Relaxed point defects in La2Si2O7 (P-1)

Each is one defect in a periodic cell, named by the atoms that it adds and removes. Nearby atoms may have rearranged, and its site needn't be the most stable one. Unless it was free, the lattice is the bulk crystal's, which may come from another functional.

One La vacancy (La15O56Si16, charge -3), relaxed in r2SCAN:
87
Lattice="6.691 -6.8692 0.002 6.9499 6.8785 -0.0353 0.4012 1.5871 12.4097" pbc="T T T"
O 4.774 0.696 0.141
O 11.59 0.693 0.124
O 9.459 2.268 0.463
O 6.73 -2.109 0.554
O 2.643 2.185 0.559
O 6.838 4.754 0.638
Si 7.915 -1.085 1.069
Si 8.035 5.761 1.112
Si 10.761 1.66 1.191
Si 3.961 1.607 1.266
O 7.232 0.222 1.682
La 4.664 -1.628 1.754
La 11.267 -1.616 1.817
O 4.792 -4.143 1.936
O 8.933 -2.031 1.897
O 0.546 0.184 1.89
La 7.471 2.563 1.938
La 7.403 -4.193 2.037
O 4.919 2.714 1.982
O 9.057 4.869 2.041
O 10.341 0.599 2.326
O 3.653 0.498 2.401
O 6.226 -2.466 3.502
O 6.569 4.448 3.642
O 8.975 -4.2 3.993
O 9.008 2.975 4.101
O 11.217 -0.993 4.25
O 6.82 1.551 4.273
O 6.687 -5.432 4.368
O 4.205 -1.133 4.365
La 11.224 1.431 4.403
La 8.712 5.47 4.354
La 4.454 1.471 4.453
Si 5.439 -2.096 4.857
Si 5.559 4.827 4.863
Si 8.025 -4.917 5.084
Si 8.124 2.006 5.083
O 2.267 0.71 5.627
O 9.166 0.909 5.625
O 4.935 3.55 5.622
O 4.846 -3.379 5.652
O 6.338 -1.244 5.948
O 6.54 5.622 5.972
O 7.647 -4.014 6.423
O 7.661 2.856 6.457
O 9.217 4.97 6.717
O 11.85 0.869 6.839
O 5.004 0.884 6.863
O 9.298 -1.951 6.99
Si 5.952 -0.388 7.283
Si 6.122 6.513 7.305
Si 8.642 3.698 7.504
Si 8.567 -3.223 7.555
La 9.599 0.091 7.808
La 5.358 -3.812 7.935
La 5.423 3.115 7.946
La 2.816 0.096 7.955
O 7.225 0.092 8.131
O 2.992 2.614 8.149
O 9.845 2.794 8.097
O 7.401 7.035 8.116
O 5.014 -1.307 8.265
O 5.23 5.58 8.294
O 7.516 -2.973 8.787
O 7.649 3.992 8.763
O 10.436 0.979 9.922
O 3.653 0.985 10.027
O 4.947 -3.322 10.291
O 5.048 3.588 10.29
O 9.076 -1.203 10.447
O 9.231 5.694 10.391
La 6.568 -0.941 10.469
O 6.759 1.5 10.509
La 6.679 5.949 10.498
O 13.616 1.473 10.55
La 9.369 3.131 10.636
La 2.537 3.125 10.712
Si 10.054 -0.073 11.092
Si 3.255 -0.102 11.156
Si 6.078 2.744 11.248
Si 5.963 -4.144 11.278
O 7.227 3.803 11.734
O 7.108 -3.086 11.768
O 11.361 -0.64 11.834
O 4.563 -0.699 11.864
O 9.205 0.934 12.116
O 2.399 0.852 12.215

One La vacancy (La15O56Si16, charge -2, atomic moments summing to 0.9 μB), loosely relaxed in r2SCAN:
87
Lattice="6.691 -6.8692 0.002 6.9499 6.8785 -0.0353 0.4012 1.5871 12.4097" pbc="T T T"
O 11.585 0.692 0.127
O 4.796 0.707 0.169
O 6.738 -2.113 0.532
O 9.44 2.267 0.473
O 2.644 2.222 0.584
O 6.862 4.751 0.635
Si 7.918 -1.117 1.035
Si 8.05 5.77 1.107
Si 10.74 1.647 1.192
Si 3.969 1.632 1.279
O 7.216 0.155 1.72
La 4.62 -1.645 1.763
La 11.379 -1.574 1.798
O 8.905 -2.038 1.935
O 0.51 0.17 1.887
O 4.769 -4.162 1.952
La 7.484 2.648 1.951
O 4.932 2.743 1.984
La 7.35 -4.273 2.071
O 9.053 4.874 2.051
O 10.314 0.574 2.315
O 3.647 0.512 2.4
O 6.219 -2.469 3.481
O 6.576 4.464 3.624
O 8.957 -4.202 3.991
O 9.01 2.983 4.094
O 11.219 -1 4.214
O 6.831 1.559 4.223
O 4.202 -1.136 4.348
O 6.682 -5.431 4.365
La 11.204 1.43 4.415
La 8.715 5.472 4.4
La 4.446 1.484 4.452
Si 5.441 -2.094 4.844
Si 5.559 4.829 4.849
Si 8.017 -4.914 5.094
Si 8.121 2.008 5.069
O 4.848 -3.377 5.639
O 2.263 0.714 5.633
O 9.151 0.902 5.609
O 4.938 3.551 5.602
O 6.338 -1.233 5.928
O 6.53 5.626 5.962
O 7.639 -4.01 6.43
O 7.654 2.855 6.442
O 9.213 4.97 6.724
O 11.846 0.87 6.829
O 5.002 0.892 6.852
O 9.309 -1.957 6.993
Si 5.949 -0.383 7.266
Si 6.119 6.516 7.299
Si 8.633 3.691 7.5
Si 8.562 -3.22 7.561
La 9.597 0.088 7.8
La 5.354 -3.813 7.927
La 5.403 3.134 7.932
La 2.815 0.1 7.967
O 7.217 0.092 8.127
O 9.839 2.787 8.091
O 7.398 7.034 8.114
O 5.013 -1.307 8.249
O 2.979 2.611 8.163
O 5.229 5.584 8.293
O 7.511 -2.96 8.791
O 7.645 3.985 8.762
O 10.439 0.982 9.928
O 3.669 0.988 10.035
O 4.952 -3.323 10.289
O 5.062 3.573 10.298
La 6.56 -0.959 10.426
O 9.235 5.701 10.399
O 9.081 -1.204 10.46
La 6.685 5.94 10.47
O 6.788 1.482 10.551
O 13.631 1.469 10.571
La 9.375 3.138 10.623
La 2.536 3.133 10.711
Si 10.073 -0.08 11.089
Si 3.269 -0.1 11.159
Si 5.966 -4.144 11.28
Si 6.093 2.738 11.26
O 7.107 -3.084 11.783
O 11.375 -0.639 11.848
O 7.239 3.796 11.757
O 4.572 -0.705 11.872
O 9.235 0.919 12.144
O 2.425 0.862 12.226

One Si vacancy (La16O56Si15, charge -4), loosely relaxed in r2SCAN:
87
Lattice="6.691 -6.8692 0.002 6.9499 6.8785 -0.0353 0.4012 1.5871 12.4097" pbc="T T T"
O 4.786 0.695 0.157
O 11.625 0.734 0.184
O 2.66 2.256 0.538
O 9.469 2.262 0.486
O 6.949 4.627 0.524
O 6.815 -2.115 0.572
Si 8.125 5.653 1.001
Si 7.956 -1.064 1.077
Si 10.781 1.717 1.241
Si 3.972 1.679 1.25
La 4.71 -1.579 1.713
O 0.492 0.013 1.745
O 7.221 0.197 1.739
La 11.5 -1.501 1.753
O 4.77 -4.029 1.947
O 4.983 2.782 1.874
O 9.035 -1.803 2.029
La 7.477 2.544 1.991
O 9.132 4.839 1.988
La 7.391 -4.503 2.29
O 3.587 0.583 2.378
O 10.403 0.639 2.376
O 6.41 -2.448 3.643
O 6.463 4.51 3.599
O 9.168 -3.856 3.847
O 6.409 -5.689 3.946
O 8.934 2.937 4.146
O 4.199 -1.243 4.164
O 11.009 -1.133 4.311
O 6.729 1.534 4.262
La 8.646 5.679 4.317
La 11.308 1.489 4.447
La 8.645 -1.802 4.509
La 4.214 1.586 4.505
Si 5.378 -2.096 4.858
Si 5.515 4.812 4.881
Si 8.046 1.94 5.079
O 8.99 0.688 5.536
O 2.491 0.512 5.565
O 4.801 -3.332 5.696
O 4.951 3.569 5.719
O 6.296 -1.15 5.88
O 6.468 5.69 5.926
O 7.652 2.73 6.51
O 7.413 -3.942 6.714
O 9.113 4.945 6.679
O 9.098 -1.897 6.894
O 11.746 0.848 6.877
O 4.99 0.903 6.918
Si 5.912 -0.385 7.297
Si 6.026 6.483 7.308
Si 8.622 3.665 7.49
Si 8.47 -3.19 7.639
La 2.693 0.172 7.765
La 9.562 0.151 7.897
La 5.442 -3.855 7.972
La 5.452 3.004 8.038
O 7.206 0.069 8.133
O 9.836 2.764 8.07
O 5.013 -1.373 8.217
O 3.024 2.764 8.163
O 5.121 5.515 8.248
O 7.283 6.978 8.165
O 7.652 3.966 8.771
O 7.618 -2.836 9.012
O 3.674 1.005 9.915
O 10.498 1.043 9.943
O 4.987 -3.296 10.343
O 9.16 -1.127 10.434
O 5.098 3.635 10.35
O 9.263 5.687 10.352
La 6.624 -0.991 10.498
O 6.718 1.479 10.481
La 6.712 5.903 10.463
O 13.593 1.453 10.577
La 9.438 3.202 10.637
La 2.576 3.163 10.737
Si 3.312 -0.085 11.043
Si 10.113 -0.008 11.114
Si 5.999 -4.139 11.318
Si 6.11 2.728 11.272
O 7.296 3.741 11.738
O 7.154 -3.107 11.802
O 4.606 -0.666 11.795
O 11.421 -0.565 11.859
O 2.466 0.842 12.136
O 9.235 0.972 12.13

One Si vacancy (La16O56Si15, charge -3, atomic moments summing to 0.8 μB), loosely relaxed in r2SCAN:
87
Lattice="6.691 -6.8692 0.002 6.9499 6.8785 -0.0353 0.4012 1.5871 12.4097" pbc="T T T"
O 4.776 0.704 0.133
O 11.598 0.743 0.162
O 2.672 2.275 0.538
O 9.472 2.286 0.53
O 6.805 -2.143 0.605
O 6.9 4.697 0.565
Si 8.071 5.728 1.045
Si 7.929 -1.057 1.091
Si 3.988 1.674 1.241
Si 10.794 1.715 1.246
La 4.674 -1.569 1.715
La 11.432 -1.554 1.736
O 0.421 0.134 1.736
O 7.185 0.211 1.718
O 4.988 2.783 1.867
O 4.798 -4.065 1.995
La 7.462 2.575 1.982
O 9.07 4.917 2.04
La 7.475 -4.34 2.117
O 8.974 -1.825 2.062
O 3.605 0.571 2.359
O 10.422 0.621 2.376
O 6.427 -2.482 3.63
O 6.457 4.51 3.595
O 9.147 -3.909 3.782
O 6.633 -5.947 3.92
O 8.988 2.882 4.133
O 4.213 -1.258 4.163
O 11.007 -1.113 4.314
O 6.736 1.542 4.261
La 11.198 1.463 4.444
La 8.654 5.693 4.376
La 4.215 1.538 4.491
La 8.642 -1.888 4.566
Si 5.393 -2.124 4.84
Si 5.506 4.814 4.872
Si 8.056 1.927 5.073
O 9.022 0.68 5.517
O 4.816 -3.397 5.632
O 2.515 0.528 5.613
O 4.906 3.566 5.683
O 6.297 -1.18 5.875
O 6.47 5.647 5.945
O 7.675 2.722 6.5
O 7.432 -3.865 6.635
O 9.14 4.935 6.691
O 11.76 0.847 6.819
O 9.148 -1.889 6.932
O 5.015 0.905 6.915
Si 5.92 -0.396 7.285
Si 6.034 6.491 7.298
Si 8.639 3.654 7.494
Si 8.479 -3.187 7.632
La 2.732 0.157 7.805
La 9.571 0.159 7.924
La 5.456 -3.857 7.958
La 5.45 3.028 8.007
O 7.219 0.043 8.122
O 9.857 2.758 8.074
O 7.289 7.01 8.144
O 5.018 -1.379 8.211
O 3.016 2.744 8.158
O 5.13 5.551 8.265
O 7.662 3.965 8.765
O 7.616 -2.869 9.004
O 3.651 1.013 9.96
O 10.489 1.054 9.968
O 5.002 -3.271 10.333
O 5.106 3.625 10.318
O 9.133 -1.114 10.428
O 9.233 5.702 10.405
La 6.599 -0.984 10.484
O 6.736 1.474 10.491
La 6.694 5.919 10.47
O 13.591 1.466 10.577
La 2.589 3.171 10.712
La 9.445 3.216 10.66
Si 3.278 -0.066 11.096
Si 10.091 -0.008 11.125
Si 5.997 -4.126 11.315
Si 6.117 2.733 11.257
O 7.29 3.761 11.736
O 7.159 -3.103 11.821
O 4.578 -0.658 11.833
O 11.396 -0.588 11.858
O 2.433 0.884 12.178
O 9.23 0.968 12.16

One interstitial O atom (La16O57Si16, charge -2), loosely relaxed in r2SCAN:
89
Lattice="6.691 -6.8692 0.002 6.9499 6.8785 -0.0353 0.4012 1.5871 12.4097" pbc="T T T"
O 4.781 0.568 0.127
O 11.652 0.632 0.203
O 6.699 -2.129 0.534
O 2.682 2.197 0.508
O 9.49 2.104 0.562
O 6.93 4.714 0.552
Si 7.905 -1.145 1.026
Si 8.093 5.747 1.051
Si 4.001 1.583 1.194
Si 10.795 1.526 1.307
La 11.432 -1.753 1.669
O 5.081 2.659 1.736
La 4.606 -1.615 1.767
O 7.35 0.139 1.797
O 0.583 0.178 1.802
La 7.332 -4.309 1.926
O 8.871 -2.089 1.931
La 7.52 2.543 1.886
O 4.782 -4.215 2.04
O 9.08 4.866 2.014
O 3.629 0.604 2.418
O 10.45 0.429 2.464
O 6.339 -2.378 3.543
O 6.449 4.812 3.612
O 4.093 4.212 3.756
O 8.633 -3.992 4.137
O 8.966 2.998 4.127
O 6.713 1.674 4.201
La 8.782 -1.495 4.294
O 4.144 -1.202 4.269
O 6.612 -5.576 4.372
La 4.347 1.835 4.424
La 8.588 5.524 4.371
La 11.214 1.544 4.516
Si 5.398 -2.045 4.832
Si 5.301 4.88 4.852
O 10.981 -0.698 5.102
Si 8.016 2.053 5.054
Si 7.857 -4.965 5.157
O 8.927 0.779 5.479
O 2.267 0.77 5.569
O 4.918 -3.327 5.687
O 6.374 -1.146 5.834
O 5.087 3.59 5.873
O 6.572 5.65 5.945
O 7.68 2.831 6.477
O 7.506 -4.171 6.569
O 8.997 -1.998 6.726
O 9.249 4.963 6.717
O 4.994 0.887 6.814
O 11.931 0.947 6.967
Si 5.983 -0.35 7.228
Si 6.147 6.476 7.284
Si 8.67 3.687 7.494
Si 8.49 -3.256 7.56
La 9.685 0.051 7.731
La 2.835 0.088 7.897
La 5.337 -3.823 8.029
O 9.864 2.736 8.033
La 5.528 3 8.02
O 7.274 0.124 8.054
O 3.012 2.709 8.131
O 5.079 -1.307 8.206
O 7.436 6.915 8.161
O 5.188 5.557 8.252
O 7.524 -2.932 8.83
O 7.717 3.965 8.789
O 10.39 0.965 9.869
O 3.688 0.954 9.966
O 5.08 3.576 10.348
O 4.929 -3.335 10.375
O 9.09 -1.244 10.393
La 6.581 -0.952 10.438
O 9.268 5.657 10.389
La 6.722 5.9 10.419
O 6.759 1.464 10.459
O 13.602 1.469 10.533
La 9.391 3.103 10.642
La 2.56 3.113 10.682
Si 10.065 -0.112 11.031
Si 3.297 -0.12 11.114
Si 5.972 -4.173 11.325
Si 6.101 2.683 11.261
O 11.395 -0.666 11.732
O 7.124 -3.115 11.803
O 7.279 3.7 11.767
O 4.583 -0.721 11.853
O 9.223 0.852 12.108
O 2.46 0.858 12.169

One interstitial O atom (La16O57Si16, charge -1, atomic moments summing to 0.9 μB), loosely relaxed in r2SCAN:
89
Lattice="6.691 -6.8692 0.002 6.9499 6.8785 -0.0353 0.4012 1.5871 12.4097" pbc="T T T"
O 4.793 0.619 0.166
O 11.635 0.666 0.195
O 6.699 -2.128 0.532
O 2.669 2.208 0.514
O 6.934 4.712 0.546
O 9.471 2.15 0.564
Si 7.899 -1.136 1.028
Si 8.093 5.749 1.051
Si 3.98 1.613 1.229
Si 10.78 1.57 1.295
La 11.472 -1.672 1.625
La 4.613 -1.595 1.737
O 7.325 0.133 1.813
O 0.537 0.152 1.819
O 5.011 2.705 1.842
La 7.345 -4.325 1.916
O 8.864 -2.07 1.946
La 7.477 2.561 1.905
O 4.773 -4.182 2.041
O 9.092 4.874 2.013
O 3.602 0.597 2.427
O 10.434 0.47 2.45
O 6.347 -2.391 3.577
O 6.531 4.624 3.616
O 4.065 4.387 3.767
O 8.716 -4.004 4.121
O 8.994 2.962 4.136
O 6.763 1.569 4.236
O 6.625 -5.528 4.344
La 8.648 -1.473 4.289
O 4.178 -1.153 4.295
La 8.636 5.492 4.359
La 11.238 1.596 4.467
La 4.389 1.657 4.462
Si 5.397 -2.05 4.859
O 11.079 -0.799 4.91
Si 5.442 4.774 4.862
Si 7.888 -4.954 5.132
Si 8.058 2.007 5.072
O 9.004 0.748 5.488
O 2.257 0.747 5.567
O 4.889 -3.324 5.704
O 5.104 3.493 5.822
O 6.383 -1.162 5.861
O 6.575 5.599 5.937
O 7.524 -4.139 6.529
O 7.71 2.785 6.491
O 9.026 -1.965 6.703
O 9.237 4.957 6.709
O 4.951 0.837 6.825
O 11.84 0.86 6.862
Si 5.951 -0.387 7.257
Si 6.105 6.446 7.264
Si 8.51 -3.233 7.529
Si 8.679 3.679 7.499
La 9.623 0.061 7.823
La 2.79 0.082 7.926
La 5.529 2.955 8.046
La 5.36 -3.893 8.052
O 7.226 0.136 8.08
O 3.023 2.718 8.099
O 9.878 2.74 8.054
O 7.369 6.967 8.123
O 5.06 -1.359 8.218
O 5.17 5.52 8.235
O 7.538 -2.919 8.799
O 7.713 3.971 8.781
O 10.432 0.994 9.896
O 3.689 0.984 9.961
O 4.941 -3.311 10.365
O 9.089 -1.195 10.371
La 6.558 -0.952 10.444
O 5.076 3.59 10.351
O 9.253 5.7 10.368
La 6.709 5.909 10.419
O 6.747 1.483 10.478
O 13.587 1.477 10.525
La 2.564 3.147 10.665
La 9.393 3.148 10.654
Si 10.066 -0.085 11.047
Si 3.285 -0.087 11.109
Si 5.972 -4.158 11.319
Si 6.098 2.709 11.279
O 7.129 -3.107 11.799
O 11.383 -0.663 11.757
O 7.273 3.733 11.775
O 4.567 -0.699 11.852
O 9.223 0.878 12.12
O 2.451 0.885 12.172

One interstitial La atom (La17O56Si16, charge +3), loosely relaxed in r2SCAN:
89
Lattice="6.691 -6.8692 0.002 6.9499 6.8785 -0.0353 0.4012 1.5871 12.4097" pbc="T T T"
O 11.613 0.563 0.3
O 4.811 0.665 0.268
O 6.676 -2.199 0.395
O 9.551 2.245 0.527
O 6.859 4.777 0.482
O 2.719 2.246 0.703
Si 7.855 -1.18 0.842
Si 8.061 5.77 0.984
Si 10.751 1.547 1.328
Si 4.016 1.602 1.397
La 4.56 -1.712 1.625
La 11.352 -1.71 1.56
O 8.855 -2.049 1.82
O 7.256 0.014 1.76
La 7.585 2.621 1.841
O 9.115 4.844 1.845
La 7.313 -4.343 1.905
O 0.602 0.088 1.961
O 4.811 -4.268 2.077
O 5.016 2.692 2.075
O 3.62 0.517 2.537
O 10.219 0.516 2.47
O 6.843 4.434 3.371
O 6.311 -2.352 3.489
La 8.208 -0.897 3.772
O 11.22 -1.365 4.069
La 1.829 -1.126 4.156
O 7.108 1.429 4.162
O 9.262 2.977 4.182
O 6.891 -5.177 4.262
O 4.13 -1.313 4.266
La 11.422 1.484 4.43
La 4.715 1.228 4.529
Si 5.853 4.669 4.573
O 8.862 -3.331 4.693
Si 5.383 -2.173 4.834
Si 8.333 2.013 5.057
Si 8.05 -4.63 5.233
O 2.395 0.986 5.448
O 5.309 3.39 5.421
O 9.188 0.647 5.477
O 5.035 -3.471 5.693
O 6.243 -1.031 5.724
O 6.56 5.72 5.67
La 10.28 -2.017 6.186
O 7.88 2.671 6.515
O 9.076 5.13 6.681
O 7.513 -4.269 6.794
O 11.531 0.497 6.79
O 4.702 0.643 6.916
Si 6.025 6.291 7.158
O 8.342 -1.734 7.293
Si 5.796 -0.542 7.255
Si 8.695 3.8 7.478
Si 8.288 -3.243 7.855
La 2.509 0.291 7.854
O 3.128 3.066 7.909
O 5.264 5.071 7.911
La 9.124 0.586 7.991
O 6.861 0.338 8.116
O 9.951 2.94 8.056
O 7.102 6.998 8.093
O 5.256 -1.705 8.209
La 12.296 2.625 8.242
La 5.632 2.577 8.357
O 7.713 3.915 8.78
O 7.515 -3.331 9.239
O 10.472 1.112 9.829
O 3.612 1.183 9.85
O 9.01 -1.028 10.226
O 9.186 5.871 10.232
La 6.449 -1.111 10.438
O 5.169 3.65 10.443
La 6.652 5.866 10.431
O 4.983 -3.284 10.523
O 13.325 1.355 10.512
O 6.656 1.502 10.481
La 9.493 3.377 10.665
La 2.727 3.342 10.856
Si 10.027 0.02 10.952
Si 3.209 0.085 10.992
Si 5.968 -4.252 11.423
Si 6.147 2.722 11.394
O 11.261 -0.676 11.699
O 4.482 -0.576 11.71
O 7.348 3.718 11.861
O 7.182 -3.297 11.951
O 9.171 0.975 12.013
O 2.368 1.005 12.097

One interstitial La atom (La17O56Si16, charge +2, atomic moments summing to 0.6 μB), relaxed in r2SCAN:
89
Lattice="6.691 -6.8692 0.002 6.9499 6.8785 -0.0353 0.4012 1.5871 12.4097" pbc="T T T"
O 11.615 0.56 0.293
O 4.791 0.672 0.269
O 6.679 -2.2 0.397
O 9.533 2.225 0.513
O 6.865 4.752 0.499
O 2.699 2.242 0.693
Si 7.86 -1.183 0.844
Si 8.057 5.758 0.989
Si 10.744 1.544 1.31
Si 3.995 1.607 1.395
La 4.561 -1.697 1.622
La 11.375 -1.702 1.582
O 8.858 -2.061 1.817
O 7.262 0.019 1.754
La 7.575 2.61 1.842
La 7.307 -4.344 1.891
O 9.109 4.838 1.859
O 0.582 0.076 1.958
O 4.799 -4.261 2.051
O 4.995 2.693 2.079
O 3.595 0.527 2.537
O 10.234 0.507 2.459
O 6.824 4.411 3.404
O 6.284 -2.346 3.467
La 8.204 -0.912 3.787
O 11.228 -1.356 4.085
O 6.897 -5.172 4.244
La 1.812 -1.116 4.167
O 7.104 1.432 4.171
O 9.274 2.964 4.161
O 4.113 -1.303 4.252
La 11.431 1.481 4.431
La 4.71 1.268 4.526
Si 5.837 4.661 4.615
O 8.83 -3.302 4.683
Si 5.369 -2.157 4.82
Si 8.348 2.006 5.049
Si 8.052 -4.615 5.221
O 2.405 1.003 5.425
O 9.206 0.642 5.458
O 5.298 3.401 5.484
O 5.036 -3.456 5.681
O 6.225 -1.015 5.705
O 6.592 5.712 5.681
La 10.251 -1.9 6.257
O 7.913 2.686 6.499
O 9.102 5.136 6.661
O 7.523 -4.301 6.79
O 11.634 0.57 6.752
O 4.702 0.656 6.886
Si 5.794 -0.534 7.247
Si 6.065 6.32 7.159
O 8.236 -1.75 7.299
Si 8.717 3.812 7.471
Si 8.273 -3.253 7.849
La 2.533 0.291 7.845
O 3.122 3.089 7.941
La 9.135 0.546 8.011
O 5.297 5.131 7.952
O 6.829 0.35 8.127
O 9.979 2.99 8.078
O 7.152 7.002 8.105
O 5.218 -1.688 8.195
La 12.282 2.625 8.209
La 5.682 2.589 8.319
O 7.717 3.967 8.756
O 7.5 -3.363 9.238
O 10.544 1.064 9.852
O 3.595 1.157 9.856
O 9.023 -1.059 10.269
O 9.182 5.84 10.257
La 6.448 -1.102 10.41
O 5.157 3.637 10.427
La 6.646 5.864 10.411
O 4.977 -3.301 10.512
O 13.362 1.338 10.54
O 6.636 1.477 10.51
La 9.459 3.309 10.626
La 2.715 3.321 10.832
Si 10.055 -0.007 10.969
Si 3.205 0.057 11
Si 5.968 -4.258 11.413
Si 6.126 2.714 11.389
O 11.275 -0.705 11.739
O 4.49 -0.586 11.716
O 7.172 -3.29 11.945
O 7.325 3.713 11.855
O 9.186 0.96 12.017
O 2.372 0.986 12.109

One interstitial Si atom (La16O56Si17, charge +4), loosely relaxed in r2SCAN:
89
Lattice="6.691 -6.8692 0.002 6.9499 6.8785 -0.0353 0.4012 1.5871 12.4097" pbc="T T T"
O 4.8 0.648 0.247
O 11.679 0.562 0.273
O 6.698 -2.147 0.499
O 6.843 4.77 0.5
O 9.525 2.085 0.64
O 2.71 2.244 0.648
Si 7.908 -1.176 0.991
Si 8.048 5.767 0.995
Si 10.813 1.468 1.373
Si 3.979 1.566 1.367
La 11.34 -1.782 1.565
La 4.547 -1.728 1.651
La 7.318 -4.341 1.866
O 7.391 0.058 1.894
La 7.528 2.589 1.883
O 9.061 4.8 1.862
O 8.873 -2.089 1.978
O 0.592 0.084 1.97
O 4.808 -4.273 2.108
O 4.973 2.632 2.082
O 3.56 0.486 2.502
O 10.47 0.376 2.557
O 6.373 4.528 3.416
O 6.376 -2.34 3.558
La 8.311 -0.91 4.005
O 8.978 3.125 4.116
La 8.699 5.606 4.136
O 7.045 -5.041 4.219
O 4.151 -1.275 4.278
O 7.003 1.391 4.266
La 4.623 1.222 4.515
La 11.491 1.546 4.484
O 10.745 -1.555 4.8
Si 5.608 4.733 4.777
Si 5.399 -2.139 4.851
O 9.395 -3.691 4.979
Si 8.227 2.082 5.08
Si 8.193 -4.795 5.289
O 2.318 0.695 5.535
O 9.258 0.865 5.451
O 6.482 5.846 5.621
O 4.976 -3.42 5.712
O 5.177 3.427 5.717
O 6.294 -1.111 5.821
Si 3.665 4.206 6.18
O 7.73 2.69 6.535
O 8.846 -1.882 6.652
O 9.072 4.979 6.669
O 7.553 -4.307 6.757
O 11.712 0.855 6.826
O 4.761 0.683 6.93
Si 5.833 6.344 7.081
Si 5.807 -0.525 7.289
O 4.63 5.242 7.39
Si 8.636 3.695 7.519
Si 8.425 -3.188 7.597
O 3.286 3.1 7.567
La 2.521 0.023 7.888
La 9.414 0.319 7.861
O 7.031 0.173 8.096
O 9.877 2.816 8.085
La 5.333 -4.06 8.235
O 6.976 6.596 8.156
O 5.081 -1.582 8.257
La 5.723 2.463 8.357
O 7.66 3.895 8.812
O 7.664 -2.983 8.96
O 3.553 1.18 9.816
O 10.48 1.063 9.87
O 9.057 -1.078 10.286
O 9.218 5.827 10.264
O 13.444 1.467 10.408
O 5.159 3.644 10.387
O 4.968 -3.253 10.51
La 6.502 -1.043 10.49
O 6.636 1.494 10.474
La 6.706 5.896 10.507
La 9.483 3.275 10.717
La 2.69 3.337 10.812
Si 10.052 -0.013 11.006
Si 3.214 0.086 10.999
Si 5.982 -4.215 11.38
Si 6.121 2.729 11.376
O 11.315 -0.695 11.732
O 4.504 -0.533 11.727
O 7.186 -3.216 11.875
O 7.331 3.7 11.871
O 9.225 0.908 12.117
O 2.353 0.99 12.104

One interstitial Si atom (La16O56Si17, charge +3, atomic moments summing to 0.5 μB), relaxed in r2SCAN:
89
Lattice="6.691 -6.8692 0.002 6.9499 6.8785 -0.0353 0.4012 1.5871 12.4097" pbc="T T T"
O 4.788 0.667 0.225
O 11.662 0.578 0.264
O 6.715 -2.163 0.501
O 6.893 4.75 0.472
O 9.531 2.128 0.607
O 2.699 2.248 0.661
Si 7.921 -1.187 1.008
Si 8.075 5.76 0.996
Si 10.8 1.498 1.361
Si 3.99 1.591 1.358
La 11.421 -1.735 1.572
La 4.568 -1.704 1.675
La 7.305 -4.348 1.891
O 7.367 0.043 1.894
O 0.558 0.073 1.941
La 7.54 2.587 1.905
O 9.104 4.826 1.872
O 8.892 -2.089 1.987
O 4.811 -4.258 2.091
O 4.988 2.662 2.051
O 10.418 0.416 2.533
O 3.589 0.511 2.497
O 6.641 4.337 3.49
O 6.372 -2.358 3.554
La 8.316 -0.933 4.034
O 9.085 3.047 4.135
O 6.996 -5.051 4.228
La 8.688 5.536 4.192
O 4.164 -1.275 4.284
O 6.998 1.39 4.267
La 4.607 1.288 4.507
La 11.439 1.475 4.5
Si 5.488 4.854 4.534
Si 5.397 -2.162 4.851
O 9.288 -3.623 4.963
O 10.595 -1.396 5.019
Si 8.21 2.088 5.09
Si 8.155 -4.782 5.281
O 2.315 0.723 5.516
O 9.191 0.859 5.528
O 6.408 5.878 5.54
O 5.091 3.509 5.56
O 4.977 -3.448 5.709
O 6.312 -1.152 5.828
Si 10.358 -2.619 6.205
O 7.691 2.764 6.511
O 9.094 5.002 6.69
O 7.543 -4.342 6.785
O 8.83 -1.9 6.779
O 4.777 0.672 6.911
O 11.679 0.814 6.871
Si 5.837 6.3 7.044
Si 5.827 -0.531 7.28
O 3.299 3.042 7.541
Si 8.633 3.709 7.517
O 4.698 5.163 7.467
Si 8.437 -3.246 7.637
La 2.512 0.075 7.87
La 9.425 0.285 7.878
O 7.038 0.191 8.085
O 9.865 2.81 8.067
O 7.002 6.581 8.102
La 5.322 -4.073 8.217
O 5.124 -1.593 8.261
La 5.719 2.488 8.328
O 7.669 3.898 8.821
O 7.692 -3.077 9.016
O 3.559 1.188 9.811
O 10.467 1.08 9.887
O 9.055 -1.074 10.295
O 9.228 5.838 10.251
O 13.424 1.444 10.417
O 5.168 3.649 10.368
O 4.979 -3.254 10.495
La 6.501 -1.049 10.489
O 6.627 1.49 10.458
La 6.709 5.885 10.483
La 9.482 3.281 10.715
La 2.711 3.338 10.838
Si 10.054 -0.01 11.017
Si 3.227 0.089 10.993
Si 5.981 -4.219 11.375
Si 6.124 2.729 11.358
O 11.323 -0.701 11.717
O 4.518 -0.526 11.721
O 7.186 -3.228 11.875
O 7.335 3.693 11.854
O 9.225 0.909 12.127
O 2.375 0.996 12.102
